Relaxed point defects in PtMg2O4 (Imma)

Each is one defect in a periodic cell, named by the atoms that it adds and removes. Nearby atoms may have rearranged, and its site needn't be the most stable one. Unless it was free, the lattice is the bulk crystal's, which may come from another functional.

O in place of one Pt atom (Mg24O49Pt11, charge -1, atomic moments summing to 2.6 μB), loosely relaxed in r2SCAN:
84
Lattice="5.9355 0 -8.5179 5.9355 0 8.5179 2.9678 -9.1915 4.2589" pbc="T T T"
O 5.907 -0.283 -5.945
O 7.552 -4.59 -4.255
O 4.3 -1.566 -4.306
O 7.571 -1.552 -4.306
Mg 5.939 -1.526 -3.09
O 9.036 -8.715 -2.855
O 8.896 -3.177 -2.256
O 8.902 -5.944 -2.244
Mg 7.412 -4.575 -2.161
O 5.932 -5.989 -2.054
O 5.927 -3.177 -2.055
Mg 8.906 -7.536 -1.168
Mg 2.948 -1.557 -1.236
Mg 8.932 -1.539 -1.223
O 7.273 -7.65 0.005
O 10.528 -7.647 0.011
Pt 5.937 -6.123 -0.027
O 4.588 -4.592 -0.049
O 7.282 -4.587 -0.05
O 10.519 -4.597 -0.045
Pt 5.932 -3.063 -0.022
O 1.459 -1.775 0.033
O 10.433 -1.758 0.032
O 4.589 -1.531 0.003
O 7.28 -1.532 0.003
Pt 5.936 -0.005 -0.02
Mg 2.965 -4.599 1.178
Mg 8.906 -4.599 1.174
O 5.955 -9.089 2
O 11.852 -9.08 2.007
O 5.942 -6.264 1.992
O 11.871 -6.269 2.007
O 11.87 -2.961 2.001
O 5.934 -2.947 2.012
Mg 10.338 -1.619 2.048
O 5.935 -0.129 2.016
Mg 4.429 -7.713 2.149
Mg 7.41 -7.665 2.115
Mg 10.395 -7.663 2.114
Mg 1.522 -1.604 2.054
Mg 4.449 -1.533 2.107
Mg 7.416 -1.536 2.106
O 8.902 -9.068 2.206
O 8.902 -6.258 2.205
O 2.971 -6.239 2.213
O 3 -2.962 2.217
O 8.864 -2.97 2.217
O 2.936 -0.131 2.194
O 8.937 -0.135 2.188
Mg 5.925 -4.622 3.026
Mg 11.884 -4.626 3.031
O 7.558 -7.671 4.22
O 10.247 -7.669 4.218
O 4.46 -7.366 4.157
O 13.397 -7.41 4.19
Pt 2.979 -6.137 4.239
Pt 8.899 -6.142 4.241
Pt 2.971 -3.075 4.242
Pt 8.896 -3.085 4.238
O 4.301 -1.535 4.202
O 7.571 -1.547 4.203
Pt 2.961 -0.001 4.233
Pt 8.911 -0.014 4.228
O 4.329 -4.585 4.269
O 7.549 -4.617 4.269
O 10.247 -4.613 4.259
Mg 11.879 -7.642 5.447
Mg 5.933 -1.525 5.438
Mg 5.925 -7.638 5.456
O 8.904 -6.025 6.276
O 8.912 -3.212 6.26
Mg 4.458 -4.572 6.37
Mg 7.422 -4.602 6.378
Mg 10.387 -4.604 6.365
O 5.937 -5.99 6.479
O 5.947 -3.176 6.46
Mg 8.899 -7.676 7.329
O 7.26 -7.655 8.52
O 10.552 -7.66 8.512
Pt 5.935 -6.115 8.504
O 7.29 -4.603 8.471
Pt 5.939 -3.041 8.482
O 8.907 -9.018 10.505
Mg 7.449 -7.714 10.681

O in place of one Pt atom (Mg24O49Pt11, charge -3, atomic moments summing to 0.9 μB), loosely relaxed in r2SCAN:
84
Lattice="5.9355 0 -8.5179 5.9355 0 8.5179 2.9678 -9.1915 4.2589" pbc="T T T"
O 6.039 -0.312 -5.794
O 7.547 -4.557 -4.258
O 4.273 -1.575 -4.288
O 7.591 -1.561 -4.292
Mg 5.939 -1.506 -3.129
O 8.337 -8.79 -2.667
O 8.916 -5.95 -2.251
O 8.901 -3.174 -2.27
Mg 7.434 -4.58 -2.172
O 5.942 -3.166 -2.063
O 5.962 -6.001 -2.047
Mg 8.905 -7.575 -1.21
Mg 2.909 -1.568 -1.206
Mg 8.947 -1.539 -1.227
O 4.607 -4.59 -0.056
O 7.31 -4.567 -0.05
O 10.489 -4.618 -0.074
O 7.279 -7.657 0.026
O 10.529 -7.64 0.005
Pt 5.963 -6.117 -0.016
Pt 5.946 -3.059 -0.029
O 10.351 -1.799 0.036
O 1.465 -1.737 0.046
O 4.597 -1.532 -0.001
O 7.287 -1.53 0.009
Pt 5.95 -0.006 -0.014
Mg 2.96 -4.572 1.155
Mg 8.942 -4.562 1.174
O 5.985 -9.093 2.035
O 11.855 -9.078 1.995
O 5.958 -6.268 2.001
O 11.872 -6.252 1.966
O 5.934 -2.962 2.008
O 11.856 -2.966 2.003
Mg 1.506 -1.577 2.016
Mg 10.383 -1.501 2
O 5.923 -0.144 2.02
Mg 7.425 -7.665 2.121
Mg 10.421 -7.653 2.114
Mg 7.408 -1.559 2.127
Mg 4.441 -1.535 2.101
O 8.927 -9.062 2.209
Mg 4.411 -7.736 2.179
O 2.998 -6.198 2.193
O 8.918 -6.244 2.212
O 8.884 -2.95 2.243
O 3.001 -2.95 2.211
O 2.96 -0.119 2.187
O 8.814 -0.141 2.244
Mg 5.929 -4.634 3.041
Mg 11.904 -4.628 3.021
O 13.346 -7.341 4.082
O 7.574 -7.67 4.222
O 10.28 -7.681 4.234
O 4.417 -7.428 4.181
Pt 2.977 -6.114 4.216
Pt 2.99 -3.068 4.233
O 7.57 -1.569 4.232
O 4.315 -1.533 4.19
Pt 2.965 0.001 4.225
Pt 8.927 -6.151 4.254
O 4.364 -4.568 4.274
O 7.561 -4.642 4.273
O 10.271 -4.622 4.268
Pt 8.902 -3.094 4.252
Pt 8.9 -0.018 4.263
Mg 5.9 -7.644 5.423
Mg 12.039 -7.689 5.467
Mg 5.923 -1.512 5.468
O 8.924 -6.049 6.29
O 8.931 -3.228 6.279
O 5.946 -5.995 6.445
Mg 4.465 -4.574 6.36
Mg 7.429 -4.607 6.385
Mg 10.406 -4.619 6.366
O 5.953 -3.19 6.445
Mg 8.923 -7.71 7.377
O 7.32 -4.622 8.447
O 7.244 -7.637 8.483
O 10.584 -7.631 8.528
Pt 5.931 -6.11 8.475
Pt 5.929 -3.062 8.485
O 8.918 -8.961 10.302
Mg 7.485 -7.711 10.637

O in place of one Pt atom (Mg24O49Pt11, charge -5, atomic moments summing to 0.9 μB), loosely relaxed in r2SCAN:
84
Lattice="5.9355 0 -8.5179 5.9355 0 8.5179 2.9678 -9.1915 4.2589" pbc="T T T"
Mg 7.356 -1.446 -6.469
O 5.923 -0.22 -6.012
O 7.595 -1.538 -4.297
O 7.554 -4.516 -4.213
O 4.24 -1.635 -4.235
Pt 2.967 -0.007 -4.197
Mg 5.921 -1.488 -3.173
O 8.934 -5.964 -2.242
Mg 7.45 -4.58 -2.16
O 8.929 -3.137 -2.224
Mg 4.487 -4.63 -2.128
O 5.954 -3.149 -2.072
O 5.983 -6.01 -2.043
Mg 8.921 -7.635 -1.237
Mg 2.896 -1.559 -1.197
Mg 8.903 -1.455 -1.218
O 4.584 -4.559 -0.057
O 7.34 -4.508 -0.057
O 10.237 -0.537 -0.06
O 10.54 -7.632 0.001
Pt 6.006 -6.075 -0.005
O 10.486 -4.64 -0.039
Pt 11.887 -3.099 0.04
Pt 5.94 -3.04 -0.028
O 4.583 -1.522 0.009
O 7.291 -1.529 0.038
Pt 5.952 -0.007 0
O 7.45 -7.431 0.076
O 1.483 -1.765 0.082
O 10.239 -2.006 0.215
Mg 8.927 -4.604 1.199
Mg 2.979 -4.537 1.186
O 11.835 -9.055 1.939
O 11.881 -6.263 1.979
O 5.992 -6.206 2.015
O 5.92 -2.952 1.997
O 5.94 -0.137 2.037
O 5.996 -9.063 2.107
Mg 10.417 -7.651 2.111
Mg 7.428 -7.647 2.108
O 11.874 -3.01 2.071
Mg 4.436 -1.521 2.105
O 8.933 -9.07 2.22
Mg 4.432 -7.71 2.19
O 2.996 -6.173 2.203
O 2.98 -2.912 2.243
Mg 7.427 -1.561 2.188
Mg 10.418 -1.457 2.186
O 2.996 -0.098 2.159
O 8.946 -6.251 2.267
O 8.875 -2.998 2.275
O 8.843 -0.14 2.309
Mg 11.932 -4.674 3.084
Mg 5.951 -4.598 3.075
O 13.317 -7.264 4.125
O 7.583 -7.674 4.228
O 10.3 -7.703 4.239
O 4.456 -7.416 4.163
Pt 3.003 -6.064 4.229
O 7.428 -1.803 4.22
O 4.329 -1.506 4.192
Pt 8.949 -6.173 4.294
O 7.551 -4.705 4.318
O 10.316 -4.662 4.322
O 4.412 -4.521 4.31
Pt 8.889 -3.161 4.281
Pt 3.003 -3.032 4.258
Mg 12.03 -7.752 5.445
Mg 5.89 -7.628 5.401
Mg 5.931 -1.53 5.475
O 8.936 -6.073 6.34
O 8.924 -3.247 6.315
Mg 4.471 -4.577 6.383
Mg 7.438 -4.619 6.412
O 5.957 -5.994 6.463
O 5.951 -3.191 6.515
Mg 8.981 -7.73 7.448
Pt 5.939 -9.171 8.459
O 7.266 -7.632 8.496
Pt 5.946 -6.125 8.492
O 7.339 -4.624 8.473
O 10.631 -7.563 8.566
O 8.947 -8.942 10.223
Mg 7.505 -7.74 10.708

Mg in place of one O atom (Mg25O47Pt12, charge +2), loosely relaxed in r2SCAN:
84
Lattice="5.9355 0 -8.5179 5.9355 0 8.5179 2.9678 -9.1915 4.2589" pbc="T T T"
Mg 7.376 -1.543 -6.404
O 7.559 -4.6 -4.268
O 4.243 -1.531 -4.325
O 7.529 -1.539 -4.306
Pt 8.852 -0.006 -4.195
Mg 5.886 -1.544 -3.101
O 8.821 -9.19 -2.241
Mg 7.359 -7.661 -2.169
O 8.82 -6.132 -2.242
Mg 7.378 -4.586 -2.163
O 8.872 -3.218 -2.244
O 5.904 -6.153 -2.109
Mg 10.344 -4.586 -2.145
O 5.893 -3.214 -2.078
Mg 10.03 -7.66 -1.787
Mg 2.948 -1.575 -1.267
Mg 8.861 -1.56 -1.198
O 7.169 -7.661 -0.096
O 4.539 -4.563 -0.07
O 7.21 -4.599 -0.066
Pt 5.858 -6.118 -0.038
O 10.496 -4.59 -0.047
Pt 5.892 -3.028 -0.04
O 1.342 -1.549 0.003
O 4.563 -1.515 -0.005
O 7.238 -1.483 0
O 10.527 -1.53 -0.009
O 10.5 -7.661 0.096
Pt 11.819 -6.122 0.064
Mg 2.944 -4.555 1.204
Mg 8.853 -4.586 1.158
Mg 7.398 -7.66 1.947
O 5.889 -9.085 1.979
O 5.889 -6.235 1.976
O 5.889 -2.874 1.99
O 11.84 -2.913 2.015
O 11.819 -9.078 2.077
Mg 4.424 -7.661 2.103
Mg 10.324 -7.661 2.079
O 11.819 -6.244 2.076
Mg 4.421 -1.473 2.093
Mg 7.389 -1.53 2.08
Mg 10.347 -1.544 2.096
O 8.869 -9.064 2.151
Mg 13.305 -7.661 2.224
O 8.869 -6.258 2.151
O 2.954 -6.243 2.203
O 2.953 -2.88 2.209
O 8.862 -2.916 2.181
Mg 5.915 -4.554 2.991
Mg 11.829 -4.57 3.061
O 7.538 -7.66 4.01
Pt 8.908 -9.069 4.157
Pt 8.905 -6.248 4.157
Pt 2.968 -6.114 4.218
Pt 2.954 -3.057 4.234
Pt 8.86 -3.102 4.22
O 7.506 -1.567 4.189
O 4.286 -1.507 4.211
Pt 8.826 -0.015 4.227
O 4.328 -7.661 4.307
O 13.521 -7.661 4.276
O 4.309 -4.58 4.262
O 7.529 -4.613 4.254
O 10.206 -4.646 4.259
Mg 6.145 -7.661 5.276
Mg 5.912 -1.575 5.463
Mg 10.584 -7.661 5.904
O 8.949 -9.126 6.244
O 8.948 -6.193 6.244
O 8.857 -3.255 6.25
Mg 10.356 -4.601 6.339
O 11.84 -9.17 6.411
Mg 7.39 -4.656 6.352
O 5.792 -9.16 6.502
O 5.791 -6.161 6.503
O 5.92 -3.249 6.467
Mg 8.648 -7.659 7.526
O 10.442 -7.662 8.449
O 7.254 -4.623 8.47
Pt 5.922 -3.073 8.493
Pt 5.936 -0.016 8.478
O 7.178 -7.66 8.702
O 8.889 -9.078 10.722

Mg in place of one O atom (Mg25O47Pt12, charge +4), loosely relaxed in r2SCAN:
84
Lattice="5.9355 0 -8.5179 5.9355 0 8.5179 2.9678 -9.1915 4.2589" pbc="T T T"
O 5.93 -0.126 -6.539
Pt 8.781 -3.124 -4.351
O 7.488 -1.574 -4.353
Pt 8.832 -6.165 -4.272
O 4.317 -1.563 -4.343
Pt 8.821 -0.032 -4.281
O 7.475 -4.652 -4.249
Mg 5.942 -1.54 -3.075
O 2.821 -0.049 -2.347
O 8.834 -5.909 -2.248
O 8.943 -0.027 -2.173
Mg 7.234 -4.701 -2.141
O 5.816 -5.968 -1.978
O 5.925 -3.17 -1.997
Mg 8.87 -7.645 -1.247
Mg 3.282 -1.535 -1.14
Mg 8.755 -0.499 -0.25
O 1.35 -1.552 -0.159
O 10.484 -4.6 -0.099
Pt 11.829 -3.092 -0.056
O 10.481 -1.529 -0.122
O 7.247 -7.668 -0.02
O 10.478 -7.675 -0.003
Pt 11.827 -6.157 -0.027
Pt 5.891 -6.149 0.025
O 4.555 -4.603 0.003
O 7.253 -4.62 -0.046
Pt 5.921 -3.108 0.052
O 7.225 -1.583 0.103
Pt 5.906 -0.035 0.053
O 4.608 -1.572 0.19
Mg 2.92 -4.66 1.189
Mg 8.869 -4.643 1.184
O 11.917 -2.98 1.947
O 5.902 -6.337 2.045
O 11.806 -6.307 1.991
O 8.919 -0.175 2.013
Mg 4.409 -7.684 2.082
Mg 7.39 -7.696 2.106
Mg 10.307 -7.691 2.083
Mg 13.315 -7.639 2.084
O 5.915 -3.021 2.061
Mg 10.428 -1.588 2.118
Mg 1.469 -1.526 2.055
O 5.954 -0.152 2.07
O 2.921 -6.313 2.226
O 8.872 -6.289 2.22
O 2.974 -2.956 2.211
O 8.955 -2.991 2.202
Mg 7.384 -1.622 2.16
Mg 4.5 -1.54 2.237
O 2.946 -0.153 2.242
O 8.828 -9.124 2.262
Mg 11.78 -4.636 2.994
Mg 5.924 -4.677 3.066
O 7.602 -1.575 4.14
Pt 8.903 -0.031 4.136
O 10.293 -7.762 4.206
O 4.272 -7.672 4.219
O 7.546 -7.7 4.226
O 13.412 -7.737 4.234
Pt 8.903 -6.174 4.248
Pt 8.92 -3.107 4.204
O 7.578 -4.65 4.271
O 4.207 -4.635 4.27
O 10.245 -4.641 4.303
O 4.17 -1.594 4.268
Mg 5.936 -7.706 5.442
Mg 11.802 -7.547 5.574
Mg 7.113 -1.591 6.032
Mg 4.49 -1.421 6.224
O 8.898 -6.022 6.286
Mg 4.534 -4.769 6.316
O 8.717 -3.082 6.275
Mg 7.417 -4.682 6.359
Mg 10.307 -4.574 6.408
O 5.714 -3.067 6.404
O 5.894 -0.007 6.427
O 5.959 -6.053 6.451
Mg 8.857 -7.682 7.321
O 7.226 -4.605 8.448
O 7.205 -7.702 8.536
O 10.514 -7.697 8.502
Pt 5.931 -0.013 8.488

Mg in place of one O atom (Mg25O47Pt12, charge +1, atomic moments summing to 1 μB), loosely relaxed in r2SCAN:
84
Lattice="5.9355 0 -8.5179 5.9355 0 8.5179 2.9678 -9.1915 4.2589" pbc="T T T"
Mg 7.372 -1.542 -6.4
O 7.551 -4.605 -4.26
Pt 8.879 -3.056 -4.275
O 4.253 -1.519 -4.33
O 7.527 -1.534 -4.302
Pt 8.861 -0.01 -4.2
Mg 5.873 -1.55 -3.094
O 8.822 -9.184 -2.241
Mg 7.359 -7.661 -2.154
O 8.822 -6.137 -2.242
Mg 7.369 -4.59 -2.153
O 8.867 -3.223 -2.236
O 5.908 -6.161 -2.105
Mg 10.34 -4.588 -2.141
O 5.883 -3.227 -2.082
Mg 10.054 -7.66 -1.802
Mg 2.937 -1.583 -1.26
Mg 8.85 -1.564 -1.195
O 7.183 -7.661 -0.079
O 4.524 -4.593 -0.074
O 7.22 -4.61 -0.071
Pt 5.863 -6.126 -0.03
O 10.495 -4.596 -0.043
Pt 11.847 -3.072 -0.016
Pt 5.865 -3.048 -0.041
O 4.44 -1.643 0.018
O 1.325 -1.547 0.01
O 7.242 -1.548 -0.002
O 10.517 -1.525 -0.001
O 10.515 -7.661 0.095
Pt 11.828 -6.121 0.059
Mg 8.842 -4.58 1.164
Mg 2.943 -4.549 1.193
O 5.899 -9.085 1.984
Mg 7.432 -7.661 1.982
O 5.898 -6.236 1.984
O 5.871 -2.885 1.983
O 11.835 -2.907 2.023
O 8.905 -9.077 2.141
O 11.844 -9.082 2.07
Mg 4.437 -7.661 2.109
Mg 10.334 -7.661 2.099
O 8.905 -6.244 2.141
O 11.844 -6.239 2.07
Mg 4.41 -1.482 2.056
Mg 7.37 -1.532 2.079
Mg 10.337 -1.54 2.106
Mg 13.317 -7.661 2.212
O 2.96 -6.239 2.206
O 2.933 -2.892 2.227
O 8.851 -2.902 2.176
Mg 5.905 -4.546 2.999
Mg 11.818 -4.566 3.064
O 7.606 -7.66 4.023
Pt 8.982 -9.103 4.154
Pt 8.982 -6.218 4.154
Pt 2.963 -6.116 4.222
Pt 8.832 -3.081 4.218
O 4.284 -1.517 4.201
O 7.491 -1.536 4.185
Pt 8.83 -0.005 4.23
O 4.33 -7.661 4.31
O 13.514 -7.661 4.275
O 4.292 -4.583 4.269
O 10.21 -4.581 4.257
O 7.408 -4.487 4.276
Mg 6.193 -7.661 5.258
Mg 5.911 -1.581 5.452
Mg 10.589 -7.661 5.811
O 8.961 -9.142 6.25
O 8.961 -6.179 6.25
O 8.838 -3.245 6.242
Mg 7.378 -4.648 6.314
Mg 10.338 -4.598 6.338
O 11.844 -9.16 6.413
O 5.787 -9.155 6.496
O 5.787 -6.167 6.496
O 5.901 -3.238 6.486
Mg 8.682 -7.66 7.509
O 10.444 -7.661 8.479
O 7.251 -4.613 8.46
Pt 5.931 -0.015 8.481
O 7.194 -7.661 8.682
O 8.896 -9.082 10.724

Mg in place of one O atom (Mg25O47Pt12, charge +3, atomic moments summing to 0.8 μB), loosely relaxed in r2SCAN:
84
Lattice="5.9355 0 -8.5179 5.9355 0 8.5179 2.9678 -9.1915 4.2589" pbc="T T T"
O 5.939 -0.14 -6.541
Pt 8.834 -6.167 -4.276
O 4.32 -1.562 -4.338
O 7.496 -1.571 -4.33
Pt 8.826 -0.034 -4.278
O 7.476 -4.66 -4.24
Pt 8.809 -3.118 -4.236
Mg 5.96 -1.54 -3.067
O 2.817 -0.055 -2.342
O 8.828 -5.934 -2.243
Mg 7.26 -4.657 -2.17
O 8.943 -0.016 -2.167
O 5.837 -5.951 -1.986
O 5.89 -3.166 -2
Mg 8.878 -7.656 -1.251
Mg 3.279 -1.55 -1.133
Mg 8.76 -0.488 -0.251
O 1.343 -1.551 -0.166
O 7.256 -4.614 -0.057
O 10.477 -4.599 -0.103
O 10.476 -1.535 -0.122
O 7.256 -7.675 -0.017
O 10.47 -7.676 0.002
Pt 11.82 -6.16 -0.033
Pt 5.902 -6.146 0.012
O 4.561 -4.611 -0.003
Pt 5.916 -3.103 0.052
O 7.23 -1.575 0.106
Pt 5.906 -0.035 0.055
O 4.613 -1.558 0.189
Mg 2.924 -4.642 1.195
Mg 8.867 -4.638 1.181
O 5.905 -6.34 2.038
O 11.808 -6.302 1.99
O 11.894 -2.984 1.95
O 8.92 -0.166 2.019
Mg 4.405 -7.681 2.08
Mg 7.393 -7.691 2.108
Mg 10.313 -7.687 2.083
Mg 13.315 -7.64 2.081
O 5.933 -3.021 2.068
O 2.959 -2.95 2.133
Mg 1.488 -1.564 2.075
Mg 10.429 -1.587 2.119
O 5.939 -0.158 2.072
O 2.921 -6.314 2.213
O 8.873 -6.285 2.219
O 8.953 -2.984 2.2
Mg 4.471 -1.581 2.236
Mg 7.375 -1.62 2.161
O 2.941 -0.146 2.247
O 8.83 -9.117 2.264
Mg 11.815 -4.635 3.005
Mg 5.903 -4.677 3.063
O 7.601 -1.572 4.143
Pt 8.906 -0.031 4.142
O 10.298 -7.754 4.215
O 4.277 -7.686 4.208
O 7.544 -7.695 4.228
O 13.402 -7.746 4.228
Pt 8.905 -6.171 4.247
Pt 8.918 -3.103 4.203
O 4.23 -4.657 4.272
O 7.577 -4.649 4.266
O 10.246 -4.638 4.298
O 4.196 -1.576 4.267
Mg 5.925 -7.706 5.444
Mg 11.82 -7.533 5.572
Mg 7.101 -1.59 6.035
Mg 4.461 -1.455 6.219
O 8.893 -6.017 6.287
Mg 4.503 -4.753 6.3
O 8.71 -3.084 6.27
O 5.94 -6.047 6.448
Mg 7.401 -4.678 6.355
Mg 10.312 -4.572 6.408
O 5.733 -3.077 6.407
O 5.88 -0.017 6.426
Mg 8.851 -7.685 7.319
O 7.222 -4.612 8.442
O 7.208 -7.691 8.532
O 10.518 -7.696 8.496
Pt 5.898 -3.096 8.463
Pt 5.928 -0.017 8.485

Mg in place of one Pt atom (Mg25O48Pt11, charge -2), loosely relaxed in r2SCAN:
84
Lattice="5.9355 0 -8.5179 5.9355 0 8.5179 2.9678 -9.1915 4.2589" pbc="T T T"
O 5.936 -0.14 -6.46
Pt 8.904 -6.153 -4.257
O 4.305 -1.539 -4.289
O 7.562 -1.537 -4.29
O 7.547 -4.583 -4.23
Mg 5.942 -1.521 -3.072
O 8.905 -6.007 -2.214
O 8.896 -3.195 -2.227
Mg 4.454 -4.595 -2.13
Mg 7.427 -4.605 -2.142
O 5.929 -5.994 -2.031
O 5.937 -3.181 -2.037
Mg 8.912 -7.703 -1.252
Mg 2.917 -1.545 -1.186
Mg 8.957 -1.547 -1.189
Pt 5.937 -9.188 -0.001
O 7.285 -7.654 0.019
O 10.526 -7.659 0.021
Pt 5.938 -6.128 0.001
Pt 11.869 -6.118 0
O 4.589 -4.591 -0.021
O 7.286 -4.588 -0.024
O 10.512 -4.602 -0.033
Pt 5.937 -3.059 -0.004
O 1.394 -1.588 0.034
O 10.481 -1.588 0.033
O 4.592 -1.531 0.021
O 7.282 -1.531 0.019
Pt 5.937 -0.002 -0.001
Mg 2.949 -4.578 1.212
Mg 8.925 -4.58 1.199
O 5.964 -9.081 2.031
O 11.846 -9.083 2.032
O 5.941 -6.257 2.024
O 11.871 -6.263 2.024
O 11.871 -2.963 2.032
O 5.939 -2.944 2.032
O 5.939 -0.129 2.034
Mg 7.414 -7.66 2.13
Mg 10.398 -7.661 2.126
Mg 1.459 -1.495 2.082
Mg 4.446 -1.53 2.132
Mg 7.429 -1.53 2.129
Mg 10.418 -1.496 2.079
O 8.904 -9.061 2.225
Mg 4.426 -7.695 2.179
Mg 13.385 -7.695 2.175
O 2.973 -6.227 2.225
O 8.904 -6.247 2.226
O 2.973 -2.927 2.233
O 8.903 -2.933 2.234
O 2.997 -0.107 2.226
O 8.879 -0.109 2.227
Mg 11.896 -4.612 3.045
Mg 5.916 -4.61 3.059
O 7.563 -7.659 4.239
O 10.248 -7.66 4.238
O 4.363 -7.601 4.224
O 13.449 -7.603 4.224
O 4.322 -1.533 4.236
O 7.562 -1.536 4.239
Mg 2.97 -9.19 4.259
Pt 8.906 -6.127 4.26
O 4.328 -4.587 4.291
O 7.555 -4.602 4.282
O 10.257 -4.6 4.279
Pt 2.973 -3.064 4.259
Pt 8.905 -3.068 4.256
Pt 2.97 -0.005 4.26
Mg 5.886 -7.643 5.447
Mg 11.925 -7.646 5.443
Mg 5.933 -1.488 5.511
O 8.906 -6.01 6.296
O 8.915 -3.197 6.289
Mg 4.454 -4.595 6.388
Mg 7.417 -4.586 6.4
O 5.948 -5.996 6.485
O 5.939 -3.184 6.471
Mg 8.898 -7.669 7.331
O 7.275 -7.654 8.547
O 10.535 -7.651 8.547
O 7.298 -4.606 8.488
Pt 5.937 -3.039 8.511
O 8.908 -9.05 10.717

Mg in place of one Pt atom (Mg25O48Pt11, charge -1, atomic moments summing to 0.9 μB), loosely relaxed in r2SCAN:
84
Lattice="5.9355 0 -8.5179 5.9355 0 8.5179 2.9678 -9.1915 4.2589" pbc="T T T"
O 5.937 -0.141 -6.466
O 4.306 -1.54 -4.291
O 7.568 -1.537 -4.288
Pt 2.969 0.001 -4.259
O 7.55 -4.586 -4.235
Mg 5.939 -1.518 -3.069
O 8.903 -6.015 -2.238
O 8.904 -3.196 -2.233
Mg 4.454 -4.595 -2.13
Mg 7.422 -4.595 -2.139
O 5.937 -5.994 -2.027
O 5.936 -3.177 -2.035
Mg 8.908 -7.71 -1.247
Mg 2.927 -1.546 -1.188
Mg 8.949 -1.548 -1.188
O 7.281 -7.654 0.018
O 10.528 -7.654 0.019
Pt 5.937 -6.13 0
O 4.591 -4.591 -0.02
O 7.284 -4.59 -0.025
O 10.519 -4.604 -0.029
Pt 5.937 -3.056 -0.004
O 1.39 -1.603 0.031
O 10.487 -1.601 0.029
O 4.594 -1.532 0.022
O 7.28 -1.532 0.02
Mg 0.002 0.001 0
Pt 5.937 -0.001 -0.001
Mg 2.958 -4.572 1.207
Mg 8.918 -4.581 1.201
O 5.964 -9.083 2.031
O 11.846 -9.086 2.029
O 5.929 -6.257 2.018
O 11.88 -6.264 2.016
O 11.874 -2.973 2.012
O 5.936 -2.945 2.028
O 5.938 -0.13 2.032
Mg 7.415 -7.662 2.129
Mg 10.394 -7.665 2.127
Mg 1.462 -1.482 2.085
Mg 4.449 -1.525 2.132
Mg 7.428 -1.528 2.129
Mg 10.412 -1.484 2.081
O 8.905 -9.06 2.226
Mg 4.431 -7.707 2.176
Mg 13.381 -7.709 2.173
O 2.97 -6.217 2.248
O 8.906 -6.245 2.229
O 2.963 -2.926 2.242
O 8.913 -2.934 2.238
O 2.997 -0.105 2.229
O 8.879 -0.107 2.227
Mg 5.925 -4.609 3.056
Mg 11.885 -4.618 3.051
O 7.564 -7.657 4.238
O 10.247 -7.659 4.236
O 4.357 -7.591 4.229
O 13.454 -7.587 4.227
O 4.314 -1.536 4.239
O 7.562 -1.537 4.24
Pt 2.974 -6.145 4.26
Pt 8.906 -6.13 4.26
O 4.325 -4.585 4.286
O 7.557 -4.6 4.283
O 10.253 -4.598 4.278
Pt 2.967 -3.064 4.259
Pt 8.904 -3.063 4.256
Mg 5.895 -7.642 5.446
Mg 11.915 -7.645 5.445
Mg 5.936 -1.481 5.505
O 8.907 -6.012 6.293
O 8.907 -3.196 6.284
Mg 4.454 -4.595 6.388
Mg 7.421 -4.595 6.397
O 5.94 -5.994 6.491
O 5.94 -3.175 6.497
Mg 8.904 -7.672 7.326
Pt 5.937 -9.19 8.517
O 7.276 -7.654 8.546
O 10.536 -7.651 8.549
Pt 5.941 -6.127 8.517
O 7.294 -4.605 8.493
Pt 5.938 -3.047 8.521
O 8.906 -9.05 10.725

Pt in place of one O atom (Mg24O47Pt13, charge +2), loosely relaxed in r2SCAN:
84
Lattice="5.9355 0 -8.5179 5.9355 0 8.5179 2.9678 -9.1915 4.2589" pbc="T T T"
O 5.939 -0.162 -6.495
Pt 8.881 -6.141 -4.27
O 4.314 -1.551 -4.295
O 7.584 -1.559 -4.329
O 7.579 -4.576 -4.201
Mg 5.993 -1.514 -3.056
O 8.846 -5.993 -2.223
O 8.858 -0.147 -2.165
Mg 4.433 -4.556 -2.139
Mg 7.377 -4.576 -2.147
O 5.919 -5.897 -2.015
O 5.952 -3.156 -2.038
Pt 9.662 -2.231 -1.941
Mg 2.961 -1.541 -1.262
Mg 8.919 -7.691 -1.221
Mg 8.786 -0.466 -0.167
O 7.268 -7.667 -0.047
O 10.524 -7.71 0.042
Pt 11.877 -6.187 0.018
Pt 5.929 -6.118 -0.012
O 10.529 -4.657 -0.023
O 4.581 -4.606 -0.042
O 7.267 -4.576 -0.037
Pt 5.902 -3.071 -0.004
Pt 11.862 -3.111 0.021
O 1.336 -1.56 -0.005
O 4.543 -1.533 -0.005
O 10.529 -1.526 0.017
Pt 0.022 -0.016 -0.004
Pt 5.883 -0.016 -0.004
O 7.204 -1.54 0.08
Mg 2.97 -4.624 1.18
Mg 8.886 -4.586 1.191
O 5.924 -9.095 1.91
O 11.867 -6.355 2.044
O 5.925 -6.291 2.009
O 5.896 -2.992 2.025
O 11.893 -2.997 2.014
O 5.896 -0.16 2.02
O 8.896 -0.154 2.006
Mg 4.45 -7.665 2.09
Mg 7.41 -7.663 2.083
Mg 10.322 -7.671 2.096
O 2.931 -2.979 2.138
Mg 1.499 -1.574 2.105
Mg 4.409 -1.583 2.059
O 8.872 -9.062 2.219
O 2.959 -6.268 2.225
O 8.894 -6.25 2.203
O 8.914 -2.939 2.22
Mg 7.35 -1.599 2.161
Mg 10.423 -1.583 2.176
O 2.953 -0.117 2.24
Mg 5.925 -4.649 3.03
Mg 11.901 -4.654 3.052
O 4.363 -1.512 4.084
O 4.307 -7.665 4.222
O 7.545 -7.654 4.194
O 10.312 -7.747 4.223
O 13.43 -7.717 4.233
Pt 8.924 -6.157 4.235
Pt 8.906 -3.09 4.242
O 7.57 -1.555 4.199
Pt 2.973 -0.043 4.243
Pt 8.905 -0.014 4.172
O 4.323 -4.655 4.306
O 7.573 -4.643 4.274
O 10.26 -4.614 4.272
Pt 3.028 -3.046 4.264
Mg 5.953 -7.696 5.426
Mg 5.97 -1.478 5.367
Mg 11.867 -7.505 5.589
O 8.95 -6.044 6.268
O 8.808 -3.215 6.278
Mg 4.492 -4.853 6.366
Mg 7.464 -4.709 6.382
O 5.994 -6.075 6.498
O 5.619 -3.175 6.491
Mg 8.877 -7.696 7.285
O 10.532 -7.671 8.471
O 7.25 -4.629 8.469
O 7.292 -7.706 8.562
Mg 7.455 -7.689 10.627
O 8.921 -9.079 10.737
